Relaxed crystal structures

La8Sn5Bi (I-4), relaxed in r2SCAN+rVV10:
{"group": "I-4", "cell": {"a": 9.804, "c": 9.802}, "sites": [["La", "8g", 0.0707, 0.3187, 0.9422], ["La", "8g", 0.072, 0.1766, 0.3049], ["Sn", "2a", 0, 0, 0], ["Sn", "8g", 0.1261, 0.2495, 0.6237], ["Bi", "2c", 0, 0.5, 0.25]]}
